Relaxed crystal structures

K2Ti(OH)6 (R-3), relaxed in r2SCAN:
{"group": "R-3", "cell": {"a": 6.415, "c": 12.429}, "sites": [["K", "6c", 0, 0, 0.2875], ["Ti", "3a", 0, 0, 0], ["O", "18f", 0.0479, 0.4692, 0.7575], ["H", "18f", 0.0066, 0.5659, 0.8041]]}

TiO(OH)2 (Pbam), relaxed in r2SCAN:
{"group": "Pbam", "cell": {"a": 3.716, "b": 8.991, "c": 3.098}, "sites": [["Ti", "2a", 0, 0, 0], ["O", "2c", 0, 0.5, 0], ["O", "4h", 0.0029, 0.1477, 0.5], ["H", "4h", 0.2151, 0.2153, 0.5]]}

TiO2 (Cmmm), relaxed in r2SCAN:
{"group": "Cmmm", "cell": {"a": 3.82, "b": 23.335, "c": 3.776}, "sites": [["Ti", "2a", 0, 0, 0], ["Ti", "4i", 0, 0.4018, 0], ["Ti", "4j", 0, 0.3007, 0.5], ["O", "2b", 0.5, 0, 0], ["O", "2d", 0, 0, 0.5], ["O", "4i", 0, 0.0854, 0], ["O", "4j", 0, 0.3851, 0.5], ["O", "4i", 0, 0.3184, 0], ["O", "4j", 0, 0.2162, 0.5]]}

Ti5O9(OH)2 (C2), relaxed in r2SCAN:
{"group": "C2", "cell": {"a": 10.29, "b": 3.779, "c": 9.798, "beta": 97.06}, "sites": [["Ti", "2a", 0, 0.978, 0], ["Ti", "4c", 0.1795, 0.039, 0.276], ["Ti", "4c", 0.909, 0.0338, 0.361], ["O", "2a", 0, 0.5264, 0], ["O", "4c", 0.1935, 0.0308, 0.0683], ["O", "4c", 0.9936, 0.0275, 0.2014], ["O", "4c", 0.8675, 0.534, 0.3526], ["O", "4c", 0.221, 0.5341, 0.2799], ["O", "4c", 0.0984, 0.036, 0.4389], ["H", "4c", 0.2311, 0.2413, 0.0276]]}

Ti3O4(OH)4 (C2), relaxed in r2SCAN:
{"group": "C2", "cell": {"a": 18.849, "b": 2.976, "c": 4.716, "beta": 87.98}, "sites": [["Ti", "2a", 0, 0, 0], ["Ti", "4c", 0.1197, 0.5182, 0.4902], ["O", "4c", 0.0711, 0.0177, 0.6754], ["O", "4c", 0.0491, 0.5254, 0.1773], ["O", "4c", 0.1691, 0.0292, 0.2801], ["O", "4c", 0.1947, 0.5388, 0.7458], ["H", "4c", 0.2229, 0.0299, 0.2866], ["H", "4c", 0.1863, 0.7659, 0.8922]]}

TiO2 (C2/m), relaxed in PBEsol:
{"group": "C2/m", "cell": {"a": 14.117, "b": 2.948, "c": 4.708, "beta": 91.3}, "sites": [["Ti", "2a", 0, 0, 0], ["Ti", "4i", 0.1583, 0.5, 0.514], ["O", "4i", 0.0982, 0, 0.3037], ["O", "4i", 0.0635, 0.5, 0.8121], ["O", "4i", 0.2243, 0, 0.7008]]}

KTiO2(OH) (Pmma), relaxed in r2SCAN:
{"group": "Pmma", "cell": {"a": 8.397, "b": 3.921, "c": 3.877}, "sites": [["K", "2f", 0.25, 0.5, 0.5492], ["Ti", "2a", 0, 0, 0], ["O", "2b", 0, 0.5, 0], ["O", "2c", 0, 0, 0.5], ["O", "2e", 0.25, 0, 0.0168], ["H", "2e", 0.25, 0, 0.264]]}
